Relaxed structures from a DFT study of these cases:
- a 2-atom Rh cluster on TiN(111), with a full layer of O in the places of the next N, and H on one O in three
- a single Rh adatom on TiN(111), with a full layer of O in the places of the next N, and H on one O in three
- a 3-atom Rh cluster on TiN(111), with a full layer of O in the places of the next N, and H on one O in three
- a 4-atom Rh cluster on TiN(111), with a full layer of O in the places of the next N, and H on one O in three
- a 5-atom Rh cluster on TiN(111), with a full layer of O in the places of the next N, and H on one O in three
- a 6-atom Rh cluster on TiN(111), with a full layer of O in the places of the next N, and H on one O in three

They can include metastable forms and reference structures, such as a clean host or a free molecule. Learned potentials proposed many of the starting structures, and made any amorphous part.

A slab (H4N36O24Rh2Ti48, net moment 3.9 μB), relaxed in r2SCAN+rVV10 with the first 48 atoms held:
114
Lattice="10.3475 0 0 -5.1737 8.9612 0 0 0 28.8" pbc="T T F"
O 4.307 1.491 2
O 9.481 1.491 2
O 1.72 2.984 2
O 6.894 2.984 2
O -0.866 4.478 2
O 4.307 4.478 2
O 1.72 5.971 2
O 6.894 5.971 2
O -0.866 7.465 2
O 4.307 7.465 2
O -3.454 8.958 2
O 1.72 8.958 2
Ti 0.858 1.491 2.95
Ti 6.032 1.491 2.95
Ti 3.445 2.984 2.95
Ti 8.618 2.984 2.95
Ti 0.858 4.478 2.95
Ti 6.032 4.478 2.95
Ti -1.729 5.971 2.95
Ti 3.445 5.971 2.95
Ti 0.858 7.465 2.95
Ti 6.031 7.465 2.95
Ti -1.729 8.958 2.95
Ti 3.445 8.958 2.95
N 2.583 1.491 4.17
N 7.756 1.491 4.17
N -0.004 2.984 4.17
N 5.17 2.984 4.17
N 2.583 4.478 4.17
N 7.756 4.478 4.17
N -0.004 5.971 4.17
N 5.17 5.971 4.17
N -2.591 7.465 4.17
N 2.583 7.465 4.17
N -0.004 8.958 4.17
N 5.17 8.958 4.17
Ti 4.307 1.491 5.389
Ti 9.481 1.491 5.389
Ti 1.72 2.984 5.389
Ti 6.894 2.984 5.389
Ti -0.866 4.478 5.389
Ti 4.307 4.478 5.389
Ti 1.72 5.971 5.389
Ti 6.894 5.971 5.389
Ti -0.866 7.465 5.389
Ti 4.307 7.465 5.389
Ti -3.454 8.958 5.389
Ti 1.72 8.958 5.389
N 0.857 1.493 6.614
N 6.032 1.493 6.614
N 3.45 2.982 6.613
N 8.622 2.984 6.614
N 0.857 4.476 6.612
N 6.03 4.475 6.613
N -1.733 5.975 6.613
N 3.443 5.973 6.613
N 0.861 7.464 6.613
N 6.034 7.466 6.614
N -1.73 8.955 6.613
N 3.444 8.956 6.615
Ti 10.344 0 7.838
Ti 2.58 1.488 7.837
Ti 7.758 1.492 7.838
Ti -0.004 2.985 7.848
Ti 2.584 4.474 7.833
Ti 7.756 4.474 7.837
Ti -0.008 5.971 7.832
Ti 5.169 5.971 7.833
Ti -0.005 8.958 7.833
Ti 5.174 2.982 7.854
Ti -2.595 7.468 7.853
Ti 2.582 7.463 7.851
N -0.863 1.496 9.072
N 4.317 1.501 9.068
N 1.712 2.986 9.062
N 6.882 2.986 9.069
N -0.861 4.471 9.062
N 4.313 4.468 9.068
N -3.45 5.985 9.068
N 1.725 5.979 9.064
N -0.878 7.465 9.067
N 4.295 7.463 9.066
N -3.446 8.948 9.069
N 1.724 8.947 9.066
Ti 8.64 0.034 10.248
Ti 0.912 1.435 10.235
Ti 8.543 3.002 10.236
Ti 0.896 4.544 10.245
Ti 3.491 0.066 10.253
Ti 6.071 1.426 10.251
Ti 3.368 2.984 10.251
Ti 6.069 4.552 10.253
Ti -1.69 5.904 10.251
Ti 3.481 5.902 10.262
Ti 0.779 7.461 10.261
Ti 5.957 7.466 10.251
O 0.024 0.01 11.317
O 2.589 1.492 11.266
O 7.754 1.52 11.317
O 2.58 4.47 11.261
O 7.754 4.483 11.266
O -0.009 5.965 11.261
O 5.165 5.974 11.268
O 0 8.956 11.267
O -0.001 2.991 11.388
O 5.169 2.985 11.383
O 2.554 7.417 11.353
O -2.59 7.465 11.383
H 5.174 2.979 12.346
H -2.597 7.465 12.346
H 2.644 7.587 12.33
H 0.023 3.037 12.353
Rh 9.002 0.651 12.912
Rh 3.075 8.413 14.722

A slab (H4N36O24Rh2Ti48, net moment 0.1 μB), relaxed in r2SCAN+rVV10 with the first 48 atoms held:
114
Lattice="10.3475 0 0 -5.1737 8.9612 0 0 0 28.8" pbc="T T F"
O 4.307 1.491 2
O 9.481 1.491 2
O 1.72 2.984 2
O 6.894 2.984 2
O -0.866 4.478 2
O 4.307 4.478 2
O 1.72 5.971 2
O 6.894 5.971 2
O -0.866 7.465 2
O 4.307 7.465 2
O -3.454 8.958 2
O 1.72 8.958 2
Ti 0.858 1.491 2.95
Ti 6.032 1.491 2.95
Ti 3.445 2.984 2.95
Ti 8.618 2.984 2.95
Ti 0.858 4.478 2.95
Ti 6.032 4.478 2.95
Ti -1.729 5.971 2.95
Ti 3.445 5.971 2.95
Ti 0.858 7.465 2.95
Ti 6.031 7.465 2.95
Ti -1.729 8.958 2.95
Ti 3.445 8.958 2.95
N 2.583 1.491 4.17
N 7.756 1.491 4.17
N -0.004 2.984 4.17
N 5.17 2.984 4.17
N 2.583 4.478 4.17
N 7.756 4.478 4.17
N -0.004 5.971 4.17
N 5.17 5.971 4.17
N -2.591 7.465 4.17
N 2.583 7.465 4.17
N -0.004 8.958 4.17
N 5.17 8.958 4.17
Ti 4.307 1.491 5.389
Ti 9.481 1.491 5.389
Ti 1.72 2.984 5.389
Ti 6.894 2.984 5.389
Ti -0.866 4.478 5.389
Ti 4.307 4.478 5.389
Ti 1.72 5.971 5.389
Ti 6.894 5.971 5.389
Ti -0.866 7.465 5.389
Ti 4.307 7.465 5.389
Ti -3.454 8.958 5.389
Ti 1.72 8.958 5.389
N 0.858 1.488 6.609
N 6.031 1.495 6.61
N 3.443 2.987 6.607
N 8.62 2.982 6.61
N 0.856 4.476 6.61
N 6.033 4.479 6.612
N -1.728 5.97 6.612
N 3.443 5.975 6.61
N 0.858 7.467 6.608
N 6.035 7.463 6.612
N -1.728 8.959 6.61
N 3.446 8.958 6.612
Ti 2.583 1.497 7.811
Ti 7.752 1.485 7.828
Ti -0.003 2.976 7.829
Ti 5.159 2.992 7.829
Ti 2.584 4.485 7.824
Ti 7.757 4.473 7.82
Ti 0.004 5.975 7.826
Ti 5.16 5.973 7.828
Ti -2.583 7.469 7.83
Ti 2.578 7.467 7.824
Ti 0.004 8.96 7.829
Ti 5.173 8.956 7.832
N -0.877 7.451 9.049
N -0.859 1.507 9.058
N 4.308 1.487 9.053
N 1.72 2.983 9.057
N 6.898 2.985 9.068
N -0.877 4.48 9.063
N 4.32 4.471 9.052
N 1.72 5.98 9.065
N 6.89 5.968 9.068
N 4.31 7.466 9.065
N -3.459 8.959 9.06
N 1.723 8.951 9.066
Ti 8.652 0.056 10.23
Ti 3.447 2.996 10.232
Ti 3.474 5.919 10.224
Ti 0.844 1.483 10.301
Ti 6.054 1.479 10.28
Ti -1.716 2.986 10.327
Ti 0.843 4.491 10.267
Ti 6.032 4.47 10.31
Ti -1.729 5.968 10.316
Ti 0.778 7.48 10.25
Ti 6.024 7.454 10.325
Ti -1.73 8.933 10.25
O 7.759 1.492 11.243
O 0.013 2.992 11.249
O 7.758 4.473 11.243
O -0.003 5.973 11.246
O 5.168 5.972 11.242
O -2.597 7.461 11.234
O 5.174 8.95 11.243
O 5.165 0.02 11.266
O 2.593 1.464 11.295
O 5.177 2.966 11.283
O 2.551 4.502 11.28
O 2.583 7.469 11.376
H 2.623 7.477 12.34
Rh 3.733 2.018 12.85
Rh 2.764 4.104 13.435
H 4.155 4.662 13.633
H 2.692 1.423 13.801
H 2.922 3.761 14.934

A slab (H4N36O24Rh2Ti48, net moment 3.8 μB), relaxed in RPBE with the first 48 atoms held:
114
Lattice="10.3475 0 0 -5.1737 8.9612 0 0 0 28.8" pbc="T T F"
O 4.307 1.491 2
O 9.481 1.491 2
O 1.72 2.984 2
O 6.894 2.984 2
O -0.866 4.478 2
O 4.307 4.478 2
O 1.72 5.971 2
O 6.894 5.971 2
O -0.866 7.465 2
O 4.307 7.465 2
O -3.454 8.958 2
O 1.72 8.958 2
Ti 0.858 1.491 2.95
Ti 6.032 1.491 2.95
Ti 3.445 2.984 2.95
Ti 8.619 2.984 2.95
Ti 0.858 4.478 2.95
Ti 6.032 4.478 2.95
Ti -1.729 5.971 2.95
Ti 3.445 5.971 2.95
Ti 0.858 7.465 2.95
Ti 6.031 7.465 2.95
Ti -1.729 8.958 2.95
Ti 3.445 8.958 2.95
N 2.583 1.491 4.17
N 7.756 1.491 4.17
N -0.004 2.984 4.17
N 5.17 2.984 4.17
N 2.583 4.478 4.17
N 7.756 4.478 4.17
N -0.004 5.971 4.17
N 5.17 5.971 4.17
N -2.591 7.465 4.17
N 2.583 7.465 4.17
N -0.004 8.958 4.17
N 5.17 8.958 4.17
Ti 4.307 1.491 5.389
Ti 9.481 1.491 5.389
Ti 1.72 2.984 5.389
Ti 6.894 2.984 5.389
Ti -0.866 4.478 5.389
Ti 4.307 4.478 5.389
Ti 1.72 5.971 5.389
Ti 6.894 5.971 5.389
Ti -0.866 7.465 5.389
Ti 4.307 7.465 5.389
Ti -3.454 8.958 5.389
Ti 1.72 8.958 5.389
N 0.857 1.494 6.646
N 6.03 1.493 6.645
N 3.448 2.984 6.646
N 8.621 2.985 6.647
N 0.856 4.474 6.646
N 6.03 4.475 6.645
N -1.731 5.974 6.646
N 3.445 5.973 6.647
N 0.861 7.464 6.646
N 6.034 7.466 6.646
N -1.729 8.956 6.646
N 3.442 8.956 6.646
Ti 10.341 0 7.893
Ti 2.581 1.492 7.892
Ti 7.756 1.494 7.889
Ti -0.007 2.984 7.906
Ti 5.173 2.984 7.909
Ti 2.578 4.476 7.891
Ti 7.755 4.478 7.889
Ti -0.005 5.971 7.891
Ti 5.176 5.969 7.892
Ti -2.59 7.465 7.902
Ti 2.583 7.465 7.902
Ti 0.002 8.959 7.893
N -0.857 1.496 9.139
N 4.31 1.503 9.14
N 6.882 2.986 9.138
N -0.859 4.472 9.138
N 4.312 4.467 9.141
N -3.449 5.985 9.141
N 1.725 5.979 9.144
N -0.878 7.463 9.141
N 4.295 7.466 9.139
N 1.726 8.943 9.14
N -3.449 8.953 9.144
N 1.713 2.984 9.15
Ti 3.49 0.066 10.34
Ti 8.654 0.054 10.336
Ti 6.059 1.427 10.326
Ti 8.564 2.98 10.303
Ti 6.062 4.54 10.34
Ti -1.695 5.914 10.333
Ti 3.489 5.904 10.338
Ti 0.775 7.457 10.349
Ti 5.951 7.471 10.343
Ti 0.899 1.426 10.36
Ti 3.371 2.986 10.365
Ti 0.897 4.541 10.355
O 2.586 1.487 11.393
O 2.584 4.482 11.391
O -0.008 5.968 11.398
O 5.171 5.978 11.387
O -0.001 8.954 11.392
O 5.168 8.957 11.392
O 7.748 1.484 11.461
O -0.009 2.986 11.506
O 5.179 2.989 11.503
O -2.588 4.484 11.464
O -2.594 7.478 11.516
O 2.584 7.454 11.518
H 5.391 2.942 12.466
H -0.199 3.021 12.47
H 2.607 7.399 12.486
H -2.601 7.53 12.484
Rh 7.5 1.822 13.585
Rh 7.89 4.106 13.586

A slab (H4N36O24Rh2Ti48, net moment 0.8 μB), relaxed in PBEsol with the first 48 atoms held:
114
Lattice="10.3475 0 0 -5.1737 8.9612 0 0 0 28.8" pbc="T T F"
O 4.307 1.491 2
O 9.481 1.491 2
O 1.72 2.984 2
O 6.894 2.984 2
O -0.866 4.478 2
O 4.307 4.478 2
O 1.72 5.971 2
O 6.894 5.971 2
O -0.866 7.465 2
O 4.307 7.465 2
O -3.454 8.958 2
O 1.72 8.958 2
Ti 0.858 1.491 2.95
Ti 6.032 1.491 2.95
Ti 3.445 2.984 2.95
Ti 8.619 2.984 2.95
Ti 0.858 4.478 2.95
Ti 6.032 4.478 2.95
Ti -1.729 5.971 2.95
Ti 3.445 5.971 2.95
Ti 0.858 7.465 2.95
Ti 6.031 7.465 2.95
Ti -1.729 8.958 2.95
Ti 3.445 8.958 2.95
N 2.583 1.491 4.17
N 7.756 1.491 4.17
N -0.004 2.984 4.17
N 5.17 2.984 4.17
N 2.583 4.478 4.17
N 7.756 4.478 4.17
N -0.004 5.971 4.17
N 5.17 5.971 4.17
N -2.591 7.465 4.17
N 2.583 7.465 4.17
N -0.004 8.958 4.17
N 5.17 8.958 4.17
Ti 4.307 1.491 5.389
Ti 9.481 1.491 5.389
Ti 1.72 2.984 5.389
Ti 6.894 2.984 5.389
Ti -0.866 4.478 5.389
Ti 4.307 4.478 5.389
Ti 1.72 5.971 5.389
Ti 6.894 5.971 5.389
Ti -0.866 7.465 5.389
Ti 4.307 7.465 5.389
Ti -3.454 8.958 5.389
Ti 1.72 8.958 5.389
N 0.857 1.496 6.6
N 6.033 1.495 6.603
N 3.448 2.985 6.598
N 8.621 2.983 6.606
N 0.854 4.473 6.6
N 6.034 4.472 6.602
N -1.73 5.969 6.6
N 3.444 5.97 6.593
N -4.308 7.462 6.591
N 0.861 7.465 6.595
N -1.729 8.956 6.595
N 3.443 8.96 6.6
Ti 2.586 1.487 7.807
Ti 7.757 1.493 7.821
Ti -0.009 2.981 7.836
Ti 5.17 2.982 7.832
Ti 2.58 4.477 7.808
Ti 7.762 4.471 7.823
Ti 0.001 5.976 7.799
Ti 5.17 5.974 7.806
Ti -2.587 7.465 7.819
Ti 2.581 7.46 7.811
Ti 5.178 8.949 7.785
Ti -0.003 8.958 7.805
N 4.315 1.503 9.028
N 1.717 2.983 9.03
N 4.303 4.468 9.019
N -3.45 5.986 9.015
N 1.722 5.973 9.026
N -0.876 7.469 9.019
N 4.302 7.455 9.003
N 1.716 8.947 9.023
N -3.446 8.957 9.024
N -0.87 1.516 9.052
N 6.911 2.984 9.072
N -0.871 4.453 9.055
Ti 8.69 0.003 10.15
Ti 3.495 0.07 10.203
Ti 0.891 1.437 10.224
Ti 6.037 1.435 10.209
Ti 3.373 2.986 10.232
Ti 0.881 4.53 10.222
Ti 6.031 4.552 10.19
Ti -1.685 5.941 10.184
Ti 3.479 5.899 10.2
Ti 0.784 7.455 10.194
Ti 5.962 7.469 10.183
Ti 8.547 3.005 10.371
O 7.778 1.336 11.237
O 2.593 1.484 11.214
O 2.584 4.486 11.209
O -0.002 5.973 11.221
O 5.155 6 11.204
O -0.009 8.927 11.246
O 5.176 8.947 11.205
O 0.101 2.969 11.315
O 5.122 3.044 11.301
O -2.671 4.661 11.288
O 2.585 7.448 11.316
O -2.594 7.489 11.317
H 5.522 2.723 12.216
H -0.5 3.022 12.25
H -2.611 7.475 12.289
H 2.614 7.508 12.289
Rh 8.129 3.482 12.823
Rh 6.883 1.422 12.943

A slab (H4N36O24Rh2Ti48, net moment 3.9 μB), relaxed in RPBE with the first 48 atoms held:
114
Lattice="10.3475 0 0 -5.1737 8.9612 0 0 0 28.8" pbc="T T F"
O 4.307 1.491 2
O 9.481 1.491 2
O 1.72 2.984 2
O 6.894 2.984 2
O -0.866 4.478 2
O 4.307 4.478 2
O 1.72 5.971 2
O 6.894 5.971 2
O -0.866 7.465 2
O 4.307 7.465 2
O -3.454 8.958 2
O 1.72 8.958 2
Ti 0.858 1.491 2.95
Ti 6.032 1.491 2.95
Ti 3.445 2.984 2.95
Ti 8.619 2.984 2.95
Ti 0.858 4.478 2.95
Ti 6.032 4.478 2.95
Ti -1.729 5.971 2.95
Ti 3.445 5.971 2.95
Ti 0.858 7.465 2.95
Ti 6.031 7.465 2.95
Ti -1.729 8.958 2.95
Ti 3.445 8.958 2.95
N 2.583 1.491 4.17
N 7.756 1.491 4.17
N -0.004 2.984 4.17
N 5.17 2.984 4.17
N 2.583 4.478 4.17
N 7.756 4.478 4.17
N -0.004 5.971 4.17
N 5.17 5.971 4.17
N -2.591 7.465 4.17
N 2.583 7.465 4.17
N -0.004 8.958 4.17
N 5.17 8.958 4.17
Ti 4.307 1.491 5.389
Ti 9.481 1.491 5.389
Ti 1.72 2.984 5.389
Ti 6.894 2.984 5.389
Ti -0.866 4.478 5.389
Ti 4.307 4.478 5.389
Ti 1.72 5.971 5.389
Ti 6.894 5.971 5.389
Ti -0.866 7.465 5.389
Ti 4.307 7.465 5.389
Ti -3.454 8.958 5.389
Ti 1.72 8.958 5.389
N 0.857 1.494 6.645
N 6.03 1.493 6.646
N 3.449 2.983 6.647
N 8.623 2.985 6.645
N 0.857 4.476 6.646
N 6.03 4.475 6.647
N -1.732 5.974 6.648
N 3.444 5.973 6.645
N 0.861 7.465 6.645
N 6.034 7.465 6.645
N -1.73 8.956 6.647
N 3.444 8.956 6.645
Ti 2.577 1.489 7.893
Ti 7.757 1.494 7.886
Ti -0.003 2.985 7.901
Ti 5.172 2.981 7.904
Ti 2.585 4.477 7.891
Ti 7.757 4.472 7.894
Ti -0.005 5.975 7.89
Ti 5.17 5.971 7.891
Ti -2.596 7.466 7.905
Ti 2.583 7.465 7.901
Ti -0.006 8.959 7.892
Ti 5.172 8.96 7.887
N -0.859 1.504 9.132
N 4.317 1.5 9.146
N 1.711 2.985 9.142
N 6.882 2.985 9.145
N -0.861 4.469 9.142
N 4.312 4.469 9.145
N -3.45 5.984 9.146
N 1.725 5.98 9.142
N -0.877 7.465 9.145
N 4.3 7.456 9.13
N -3.447 8.949 9.145
N 1.716 8.947 9.13
Ti 8.639 0.038 10.288
Ti 3.49 0.066 10.348
Ti 0.898 1.431 10.336
Ti 3.368 2.982 10.347
Ti 8.543 2.985 10.341
Ti 0.896 4.543 10.347
Ti 6.069 4.551 10.348
Ti -1.692 5.904 10.346
Ti 5.951 7.474 10.346
Ti 6.084 1.424 10.351
Ti 3.479 5.906 10.358
Ti 0.784 7.461 10.358
O 2.583 1.49 11.389
O 7.786 1.483 11.437
O 2.585 4.473 11.388
O 7.756 4.478 11.387
O -0.009 5.97 11.388
O 5.167 5.974 11.391
O 0 8.958 11.39
O 10.326 0.013 11.451
O -0.002 2.99 11.514
O 5.172 2.983 11.519
O -2.596 7.466 11.519
O 2.574 7.451 11.495
H -0.028 2.955 12.488
H 5.17 2.982 12.489
H -2.607 7.468 12.488
H 2.694 7.664 12.461
Rh 9.053 0.55 13.293
Rh 8.358 0.336 15.443

A slab (H4N36O24Rh2Ti48, net moment 2.8 μB), relaxed in PBEsol with the first 48 atoms held:
114
Lattice="10.3475 0 0 -5.1737 8.9612 0 0 0 28.8" pbc="T T F"
O 4.307 1.491 2
O 9.481 1.491 2
O 1.72 2.984 2
O 6.894 2.984 2
O -0.866 4.478 2
O 4.307 4.478 2
O 1.72 5.971 2
O 6.894 5.971 2
O -0.866 7.465 2
O 4.307 7.465 2
O -3.454 8.958 2
O 1.72 8.958 2
Ti 0.858 1.491 2.95
Ti 6.032 1.491 2.95
Ti 3.445 2.984 2.95
Ti 8.619 2.984 2.95
Ti 0.858 4.478 2.95
Ti 6.032 4.478 2.95
Ti -1.729 5.971 2.95
Ti 3.445 5.971 2.95
Ti 0.858 7.465 2.95
Ti 6.031 7.465 2.95
Ti -1.729 8.958 2.95
Ti 3.445 8.958 2.95
N 2.583 1.491 4.17
N 7.756 1.491 4.17
N -0.004 2.984 4.17
N 5.17 2.984 4.17
N 2.583 4.478 4.17
N 7.756 4.478 4.17
N -0.004 5.971 4.17
N 5.17 5.971 4.17
N -2.591 7.465 4.17
N 2.583 7.465 4.17
N -0.004 8.958 4.17
N 5.17 8.958 4.17
Ti 4.307 1.491 5.389
Ti 9.481 1.491 5.389
Ti 1.72 2.984 5.389
Ti 6.894 2.984 5.389
Ti -0.866 4.478 5.389
Ti 4.307 4.478 5.389
Ti 1.72 5.971 5.389
Ti 6.894 5.971 5.389
Ti -0.866 7.465 5.389
Ti 4.307 7.465 5.389
Ti -3.454 8.958 5.389
Ti 1.72 8.958 5.389
N 0.855 1.494 6.6
N 6.031 1.493 6.6
N 3.449 2.982 6.601
N 8.623 2.983 6.599
N 0.857 4.476 6.599
N 6.03 4.474 6.599
N -1.733 5.974 6.601
N 3.443 5.973 6.6
N 0.861 7.465 6.599
N 6.034 7.465 6.6
N -1.732 8.955 6.599
N 3.444 8.956 6.603
Ti 2.576 1.488 7.811
Ti 7.757 1.494 7.809
Ti -0.004 2.984 7.833
Ti 5.173 2.981 7.836
Ti 2.586 4.477 7.811
Ti 7.757 4.471 7.81
Ti -0.006 5.974 7.809
Ti 5.171 5.967 7.805
Ti -2.596 7.466 7.835
Ti 2.579 7.457 7.829
Ti -0.009 8.957 7.804
Ti 5.172 8.96 7.811
N -0.864 1.495 9.034
N 4.321 1.501 9.035
N 1.712 2.986 9.031
N 6.881 2.987 9.032
N -0.861 4.471 9.029
N 4.312 4.468 9.035
N -3.452 5.988 9.035
N 1.724 5.976 9.033
N -0.877 7.464 9.033
N 4.296 7.46 9.027
N -3.445 8.948 9.035
N 1.723 8.946 9.025
Ti 8.64 0.031 10.19
Ti 3.496 0.065 10.208
Ti 0.912 1.432 10.195
Ti 6.081 1.426 10.21
Ti 3.364 2.981 10.208
Ti 8.541 3 10.194
Ti 0.899 4.548 10.211
Ti 6.067 4.555 10.207
Ti -1.69 5.9 10.205
Ti 3.48 5.902 10.221
Ti 0.781 7.46 10.218
Ti 5.951 7.477 10.213
O 2.59 1.49 11.222
O 2.584 4.47 11.22
O 7.754 4.483 11.22
O -0.012 5.968 11.218
O 5.168 5.974 11.223
O 0 8.957 11.222
O 0.026 0.009 11.295
O 7.751 1.526 11.29
O 0.001 2.996 11.326
O 5.171 2.983 11.331
O 2.55 7.411 11.308
O -2.588 7.463 11.332
H -0.043 2.942 12.304
H 5.194 2.965 12.304
H -2.592 7.463 12.305
H 2.696 7.704 12.269
Rh 8.95 0.627 12.752
Rh 8.171 0.012 14.752

A slab (H4N36O24Rh3Ti48, net moment 4.9 μB), relaxed in r2SCAN+rVV10 with the first 48 atoms held:
115
Lattice="10.3475 0 0 -5.1737 8.9612 0 0 0 28.8" pbc="T T F"
O 4.307 1.491 2
O 9.481 1.491 2
O 1.72 2.984 2
O 6.894 2.984 2
O -0.866 4.478 2
O 4.307 4.478 2
O 1.72 5.971 2
O 6.894 5.971 2
O -0.866 7.465 2
O 4.307 7.465 2
O -3.454 8.958 2
O 1.72 8.958 2
Ti 0.858 1.491 2.95
Ti 6.032 1.491 2.95
Ti 3.445 2.984 2.95
Ti 8.618 2.984 2.95
Ti 0.858 4.478 2.95
Ti 6.032 4.478 2.95
Ti -1.729 5.971 2.95
Ti 3.445 5.971 2.95
Ti 0.858 7.465 2.95
Ti 6.031 7.465 2.95
Ti -1.729 8.958 2.95
Ti 3.445 8.958 2.95
N 2.583 1.491 4.17
N 7.756 1.491 4.17
N -0.004 2.984 4.17
N 5.17 2.984 4.17
N 2.583 4.478 4.17
N 7.756 4.478 4.17
N -0.004 5.971 4.17
N 5.17 5.971 4.17
N -2.591 7.465 4.17
N 2.583 7.465 4.17
N -0.004 8.958 4.17
N 5.17 8.958 4.17
Ti 4.307 1.491 5.389
Ti 9.481 1.491 5.389
Ti 1.72 2.984 5.389
Ti 6.894 2.984 5.389
Ti -0.866 4.478 5.389
Ti 4.307 4.478 5.389
Ti 1.72 5.971 5.389
Ti 6.894 5.971 5.389
Ti -0.866 7.465 5.389
Ti 4.307 7.465 5.389
Ti -3.454 8.958 5.389
Ti 1.72 8.958 5.389
N 0.857 1.492 6.615
N 6.031 1.495 6.611
N -1.724 2.986 6.613
N 3.448 2.983 6.614
N 0.855 4.474 6.614
N 6.03 4.477 6.614
N -1.731 5.976 6.614
N 3.444 5.972 6.615
N 0.86 7.465 6.612
N 6.035 7.464 6.616
N -1.731 8.955 6.614
N 3.445 8.955 6.614
Ti 5.172 0.001 7.836
Ti 2.581 1.489 7.836
Ti 7.759 1.492 7.834
Ti 5.169 2.986 7.849
Ti 2.581 4.475 7.838
Ti 7.758 4.478 7.834
Ti -0.003 5.97 7.837
Ti 5.167 5.973 7.842
Ti 2.579 7.463 7.844
Ti 5.173 8.957 7.843
Ti -0.003 2.981 7.853
Ti -2.595 7.468 7.86
N -0.866 1.502 9.062
N 4.315 1.5 9.063
N 1.71 2.988 9.065
N 6.881 2.986 9.067
N -0.861 4.469 9.071
N 4.316 4.471 9.065
N -3.449 5.984 9.074
N 1.726 5.98 9.069
N -0.875 7.46 9.063
N 4.302 7.462 9.073
N -3.452 8.945 9.073
N 1.723 8.948 9.059
Ti 3.49 0.04 10.235
Ti 8.63 0.062 10.226
Ti 0.886 1.445 10.22
Ti 3.385 2.996 10.23
Ti 6.07 1.423 10.25
Ti 8.538 2.984 10.251
Ti 0.897 4.546 10.257
Ti 6.072 4.548 10.255
Ti -1.692 5.909 10.271
Ti 3.48 5.9 10.253
Ti 0.779 7.466 10.251
Ti 5.978 7.457 10.288
O 5.177 0 11.262
O 10.298 0.015 11.301
O 2.603 1.5 11.311
O 7.752 1.492 11.264
O 2.579 4.469 11.274
O 7.756 4.474 11.266
O 0.002 5.972 11.267
O 5.155 5.96 11.275
O -0.01 2.984 11.382
O 5.173 2.982 11.385
O -2.551 7.46 11.357
O 2.579 7.462 11.387
H -0.001 2.905 12.347
H 5.193 2.979 12.349
H 2.541 7.463 12.35
H -2.609 7.595 12.363
Rh -4.749 8.557 13.264
Rh 2.339 1.421 13.374
Rh -2.769 8.298 14.495

A slab (H4N36O24Rh3Ti48, net moment 4.7 μB), relaxed in r2SCAN+rVV10 with the first 48 atoms held:
115
Lattice="10.3475 0 0 -5.1737 8.9612 0 0 0 28.8" pbc="T T F"
O 4.307 1.491 2
O 9.481 1.491 2
O 1.72 2.984 2
O 6.894 2.984 2
O -0.866 4.478 2
O 4.307 4.478 2
O 1.72 5.971 2
O 6.894 5.971 2
O -0.866 7.465 2
O 4.307 7.465 2
O -3.454 8.958 2
O 1.72 8.958 2
Ti 0.858 1.491 2.95
Ti 6.032 1.491 2.95
Ti 3.445 2.984 2.95
Ti 8.618 2.984 2.95
Ti 0.858 4.478 2.95
Ti 6.032 4.478 2.95
Ti -1.729 5.971 2.95
Ti 3.445 5.971 2.95
Ti 0.858 7.465 2.95
Ti 6.031 7.465 2.95
Ti -1.729 8.958 2.95
Ti 3.445 8.958 2.95
N 2.583 1.491 4.17
N 7.756 1.491 4.17
N -0.004 2.984 4.17
N 5.17 2.984 4.17
N 2.583 4.478 4.17
N 7.756 4.478 4.17
N -0.004 5.971 4.17
N 5.17 5.971 4.17
N -2.591 7.465 4.17
N 2.583 7.465 4.17
N -0.004 8.958 4.17
N 5.17 8.958 4.17
Ti 4.307 1.491 5.389
Ti 9.481 1.491 5.389
Ti 1.72 2.984 5.389
Ti 6.894 2.984 5.389
Ti -0.866 4.478 5.389
Ti 4.307 4.478 5.389
Ti 1.72 5.971 5.389
Ti 6.894 5.971 5.389
Ti -0.866 7.465 5.389
Ti 4.307 7.465 5.389
Ti -3.454 8.958 5.389
Ti 1.72 8.958 5.389
N 0.857 1.493 6.614
N 6.031 1.495 6.615
N 3.449 2.984 6.616
N 8.623 2.984 6.615
N 0.857 4.475 6.615
N 6.031 4.474 6.616
N -1.73 5.973 6.614
N 3.443 5.973 6.614
N 0.861 7.467 6.614
N 6.034 7.463 6.614
N -1.731 8.957 6.615
N 3.443 8.957 6.614
Ti 5.169 0.001 7.839
Ti 2.582 1.494 7.84
Ti 7.756 1.493 7.841
Ti 2.583 4.476 7.84
Ti 7.756 4.477 7.841
Ti -0.003 5.973 7.837
Ti 5.168 5.969 7.839
Ti -2.591 7.464 7.848
Ti 2.583 7.466 7.848
Ti 5.171 8.958 7.838
Ti 0 2.984 7.856
Ti 5.167 2.984 7.857
N -0.865 1.503 9.068
N 4.316 1.498 9.069
N 1.708 2.985 9.067
N 6.885 2.985 9.079
N -0.864 4.466 9.068
N 4.316 4.471 9.068
N -3.448 5.978 9.072
N 1.725 5.986 9.064
N -0.877 7.461 9.063
N 4.297 7.469 9.064
N -3.448 8.944 9.063
N 1.725 8.952 9.071
Ti 3.489 0.042 10.232
Ti 0.879 1.427 10.233
Ti 3.388 2.984 10.223
Ti 0.881 4.542 10.235
Ti 3.489 5.927 10.233
Ti 8.662 0.065 10.252
Ti 6.07 1.426 10.27
Ti 8.543 2.984 10.274
Ti 6.069 4.542 10.268
Ti -1.686 5.903 10.253
Ti 0.781 7.468 10.252
Ti 5.954 7.462 10.254
O 2.573 1.456 11.303
O 7.759 1.486 11.269
O -2.588 4.482 11.269
O 2.576 4.513 11.303
O -0.001 5.977 11.266
O 5.168 5.972 11.271
O -0.006 8.957 11.271
O 5.174 8.953 11.267
O 0.011 2.984 11.383
O 5.17 2.984 11.384
O -2.592 7.457 11.388
O 2.581 7.472 11.387
H 0.163 2.98 12.345
H 4.988 2.986 12.345
H -2.586 7.426 12.351
H 2.583 7.5 12.351
Rh 2.673 1.725 13.372
Rh 2.697 4.21 13.368
Rh 2.955 2.965 15.349
